Relaxed structures: P213 CoSi(100) on Fm-3m MgO(100)

4 cells of CoSi(100) on 9 of MgO(100), with [001] along [011]; the film is strained by +1.4% and +1.4% in the plane and −0.8% along its normal. The learned potential PET-MAD placed the film on the substrate, for up to three pairs of terminations. DFT then relaxed up to 6 Å on each side of the interface, with the rest of the substrate held and the rest of the film rigid, and the same atoms of each slab alone.

The interface (48 Co, 81 Mg, 81 O and 48 Si atoms), relaxed in r2SCAN+rVV10:
258
Lattice="8.8772 0 0 0 8.8772 0 0 0 44.8" pbc="T T F"
Mg 2.956 0 7.034
Mg 5.915 0 7.034
Mg 8.875 0 7.034
O 1.477 1.479 7.018
O 4.436 1.479 7.018
O 7.396 1.479 7.018
Mg 2.956 2.959 7.034
Mg 5.915 2.959 7.034
Mg 8.875 2.959 7.034
O 1.477 4.438 7.018
O 4.436 4.438 7.018
O 7.396 4.438 7.018
Mg 2.956 5.918 7.034
Mg 5.915 5.918 7.034
Mg 8.875 5.918 7.034
O 1.477 7.397 7.018
O 4.436 7.397 7.018
O 7.396 7.397 7.018
O 2.956 -0.001 9.141
O 5.915 -0.001 9.141
O 8.874 -0.001 9.141
Mg 1.477 1.479 9.123
Mg 4.436 1.479 9.123
Mg 7.395 1.479 9.123
O 2.956 2.958 9.141
O 5.915 2.958 9.141
O 8.874 2.958 9.141
Mg 1.477 4.439 9.123
Mg 4.436 4.439 9.123
Mg 7.395 4.439 9.123
O 2.956 5.918 9.141
O 5.915 5.918 9.141
O 8.874 5.918 9.141
Mg 1.477 7.397 9.123
Mg 4.436 7.397 9.123
Mg 7.395 7.397 9.123
Mg 2.957 0 11.217
Mg 5.916 0 11.217
Mg 8.875 0 11.217
O 1.478 1.479 11.235
O 4.437 1.479 11.235
O 7.396 1.479 11.235
Mg 2.957 2.959 11.217
Mg 5.916 2.959 11.217
Mg 8.875 2.959 11.217
O 1.478 4.438 11.235
O 4.437 4.438 11.235
O 7.396 4.438 11.235
Mg 2.957 5.918 11.217
Mg 5.916 5.918 11.217
Mg 8.875 5.918 11.217
O 1.478 7.397 11.235
O 4.437 7.397 11.235
O 7.396 7.397 11.235
O 0 0 13.317
O 2.959 0 13.317
O 5.918 0 13.317
Mg 1.48 1.48 13.317
Mg 4.439 1.48 13.317
Mg 7.398 1.48 13.317
O 0 2.959 13.317
O 2.959 2.959 13.317
O 5.918 2.959 13.317
Mg 1.48 4.439 13.317
Mg 4.439 4.439 13.317
Mg 7.398 4.439 13.317
O 0 5.918 13.317
O 2.959 5.918 13.317
O 5.918 5.918 13.317
Mg 1.48 7.398 13.317
Mg 4.439 7.398 13.317
Mg 7.398 7.398 13.317
Mg 0 0 15.409
Mg 2.959 0 15.409
Mg 5.918 0 15.409
O 1.48 1.48 15.409
O 4.439 1.48 15.409
O 7.398 1.48 15.409
Mg 0 2.959 15.409
Mg 2.959 2.959 15.409
Mg 5.918 2.959 15.409
O 1.48 4.439 15.409
O 4.439 4.439 15.409
O 7.398 4.439 15.409
Mg 0 5.918 15.409
Mg 2.959 5.918 15.409
Mg 5.918 5.918 15.409
O 1.48 7.398 15.409
O 4.439 7.398 15.409
O 7.398 7.398 15.409
O 0 0 17.502
O 2.959 0 17.502
O 5.918 0 17.502
Mg 1.48 1.48 17.502
Mg 4.439 1.48 17.502
Mg 7.398 1.48 17.502
O 0 2.959 17.502
O 2.959 2.959 17.502
O 5.918 2.959 17.502
Mg 1.48 4.439 17.502
Mg 4.439 4.439 17.502
Mg 7.398 4.439 17.502
O 0 5.918 17.502
O 2.959 5.918 17.502
O 5.918 5.918 17.502
Mg 1.48 7.398 17.502
Mg 4.439 7.398 17.502
Mg 7.398 7.398 17.502
O 1.484 1.476 19.588
O 4.427 1.477 19.599
O 7.407 1.477 19.595
Mg 0.004 2.964 19.599
Mg 2.958 2.965 19.599
Mg 5.917 2.959 19.6
O 1.484 4.436 19.61
O 4.426 4.438 19.604
O 7.405 4.438 19.599
Mg 0.011 5.917 19.609
Mg 2.953 5.918 19.614
Mg 5.913 5.917 19.602
O 1.484 7.398 19.61
O 4.427 7.397 19.603
O 7.405 7.397 19.598
Mg 0.004 8.869 19.598
Mg 2.959 8.866 19.599
Mg 5.916 8.875 19.599
Mg 1.488 1.473 21.63
O 0.037 0.02 21.722
Mg 4.435 1.479 21.694
Mg 7.402 1.479 21.682
O 0.036 2.931 21.724
O 2.928 2.943 21.734
O 5.918 2.962 21.659
Mg 1.476 4.438 21.748
Mg 4.434 4.43 21.71
Mg 7.403 4.442 21.688
O 0.019 5.916 21.701
O 5.895 5.921 21.674
Mg 4.434 7.4 21.707
Mg 7.406 7.388 21.684
O 2.933 8.876 21.747
O 5.912 8.866 21.663
O 2.959 5.925 21.763
Mg 1.474 7.393 21.754
Mg 5.944 0.008 23.749
O 4.44 1.476 23.703
O 7.409 1.477 23.719
O 7.382 4.444 23.712
O 7.383 7.388 23.702
Mg 5.937 2.949 23.764
O 4.46 4.418 23.809
Mg 5.938 5.915 23.75
Mg 8.778 8.84 23.848
Mg 3.034 2.977 23.888
Mg 8.783 2.993 23.85
O 1.464 4.398 23.869
Mg 2.995 5.902 23.92
Mg 8.823 5.913 23.892
O 1.451 7.431 23.91
O 4.474 7.413 23.893
Mg 3.042 8.852 23.904
O 1.546 1.436 24.269
Si 1.429 1.379 26.068
Co 5.1 7.882 26.232
Co 0.751 7.913 26.305
Si 5.906 1.307 26.35
Co 5.073 3.543 26.357
Co 0.669 3.584 26.429
Si 5.972 5.725 26.492
Si 1.535 5.754 26.509
Si 7.33 3.444 26.896
Si 7.372 7.898 26.861
Si 2.873 3.403 27.019
Si 2.924 7.897 27.005
Co 3.716 1.252 27.116
Co 8.204 1.258 27.091
Co 3.745 5.696 27.188
Co 8.207 5.717 27.187
Co 5.981 0.305 28.378
Co 1.547 0.362 28.372
Si 0.665 2.585 28.432
Si 5.09 2.584 28.433
Si 5.089 7.054 28.448
Co 5.997 4.749 28.472
Co 1.568 4.769 28.497
Si 0.649 7.088 28.455
Si 3.7 0.368 29.229
Si 8.148 0.367 29.208
Co 2.825 2.526 29.297
Co 7.256 2.523 29.278
Si 3.719 4.8 29.275
Si 8.153 4.79 29.259
Co 2.821 6.991 29.301
Co 7.254 6.99 29.29
Si 1.488 1.195 30.603
Si 5.932 1.194 30.601
Co 0.606 3.453 30.572
Co 5.05 3.451 30.568
Si 1.491 5.649 30.631
Si 5.936 5.643 30.623
Co 0.607 7.919 30.568
Co 5.049 7.913 30.563
Si 2.883 3.417 31.418
Si 7.322 3.417 31.418
Si 2.883 7.855 31.418
Si 7.322 7.855 31.418
Co 3.77 1.248 31.465
Co 8.209 1.248 31.465
Co 3.77 5.686 31.465
Co 8.209 5.686 31.465
Co 1.544 0.307 32.724
Co 5.983 0.307 32.724
Co 1.544 4.746 32.724
Co 5.983 4.746 32.724
Si 0.656 2.586 32.773
Si 5.094 2.586 32.773
Si 0.656 7.025 32.773
Si 5.094 7.025 32.773
Si 3.698 0.363 33.58
Si 8.137 0.363 33.58
Co 2.813 2.531 33.62
Co 7.251 2.531 33.62
Si 3.698 4.802 33.58
Si 8.137 4.802 33.58
Co 2.813 6.969 33.62
Co 7.251 6.969 33.62
Si 1.481 1.205 34.94
Si 5.92 1.205 34.94
Co 0.588 3.465 34.861
Co 5.026 3.465 34.861
Si 1.481 5.644 34.94
Si 5.92 5.644 34.94
Co 0.588 7.904 34.861
Co 5.026 7.904 34.861
Co 3.77 1.233 35.732
Co 8.208 1.233 35.732
Si 2.873 3.414 35.74
Si 7.312 3.414 35.74
Co 3.77 5.672 35.732
Co 8.208 5.672 35.732
Si 2.873 7.853 35.74
Si 7.312 7.853 35.74
Co 1.502 0.313 37.006
Co 5.94 0.313 37.006
Co 1.502 4.752 37.006
Co 5.94 4.752 37.006
Si 0.646 2.574 37.234
Si 5.084 2.574 37.234
Si 0.646 7.012 37.234
Si 5.084 7.012 37.234
Co 2.866 2.521 37.791
Co 7.305 2.521 37.791
Co 2.866 6.96 37.791
Co 7.305 6.96 37.791
Si 3.67 0.282 37.854
Si 8.109 0.282 37.854
Si 3.67 4.721 37.854
Si 8.109 4.721 37.854

The strained slab of P213 CoSi(100) alone (48 Co and 48 Si atoms), relaxed in r2SCAN+rVV10:
96
Lattice="8.8772 0 0 0 8.8772 0 0 0 25.6" pbc="T T F"
Si 1.482 1.281 7.058
Si 5.92 1.281 7.058
Co 0.667 3.48 7.094
Co 5.106 3.48 7.094
Si 1.482 5.719 7.058
Si 5.92 5.719 7.058
Co 0.667 7.919 7.094
Co 5.106 7.919 7.094
Si 2.895 3.416 7.645
Si 7.334 3.416 7.645
Si 2.895 7.855 7.645
Si 7.334 7.855 7.645
Co 3.741 1.235 7.85
Co 8.18 1.235 7.85
Co 3.741 5.674 7.85
Co 8.18 5.674 7.85
Co 1.57 0.314 9.135
Co 6.009 0.314 9.135
Co 1.57 4.753 9.135
Co 6.009 4.753 9.135
Si 0.676 2.568 9.156
Si 5.115 2.568 9.156
Si 0.676 7.007 9.156
Si 5.115 7.007 9.156
Si 3.727 0.335 9.947
Si 8.165 0.335 9.947
Si 3.727 4.774 9.947
Si 8.165 4.774 9.947
Co 2.837 2.513 10
Co 7.276 2.513 10
Co 2.837 6.951 10
Co 7.276 6.951 10
Si 1.51 1.176 11.322
Si 5.949 1.176 11.322
Co 0.626 3.443 11.273
Co 5.065 3.443 11.273
Si 1.51 5.615 11.322
Si 5.949 5.615 11.322
Co 0.626 7.881 11.273
Co 5.065 7.881 11.273
Si 2.901 3.395 12.125
Si 7.34 3.395 12.125
Si 2.901 7.833 12.125
Si 7.34 7.833 12.125
Co 3.788 1.226 12.171
Co 8.227 1.226 12.171
Co 3.788 5.664 12.171
Co 8.227 5.664 12.171
Co 1.562 0.285 13.431
Co 6.001 0.285 13.431
Co 1.562 4.724 13.431
Co 6.001 4.724 13.431
Si 0.674 2.564 13.479
Si 5.113 2.564 13.479
Si 0.674 7.003 13.479
Si 5.113 7.003 13.479
Si 3.716 0.341 14.286
Si 8.155 0.341 14.286
Co 2.831 2.509 14.326
Co 7.269 2.509 14.326
Si 3.716 4.78 14.286
Si 8.155 4.78 14.286
Co 2.831 6.947 14.326
Co 7.269 6.947 14.326
Si 1.499 1.183 15.646
Si 5.938 1.183 15.646
Co 0.606 3.443 15.568
Co 5.044 3.443 15.568
Si 1.499 5.621 15.646
Si 5.938 5.621 15.646
Co 0.606 7.882 15.568
Co 5.044 7.882 15.568
Co 3.788 1.211 16.439
Co 8.226 1.211 16.439
Si 2.891 3.392 16.447
Si 7.33 3.392 16.447
Co 3.788 5.65 16.439
Co 8.226 5.65 16.439
Si 2.891 7.831 16.447
Si 7.33 7.831 16.447
Co 1.52 0.291 17.713
Co 5.958 0.291 17.713
Co 1.52 4.73 17.713
Co 5.958 4.73 17.713
Si 0.664 2.551 17.941
Si 5.102 2.551 17.941
Si 0.664 6.99 17.941
Si 5.102 6.99 17.941
Co 2.885 2.499 18.498
Co 7.323 2.499 18.498
Co 2.885 6.937 18.498
Co 7.323 6.937 18.498
Si 3.688 0.26 18.56
Si 8.127 0.26 18.56
Si 3.688 4.699 18.56
Si 8.127 4.699 18.56
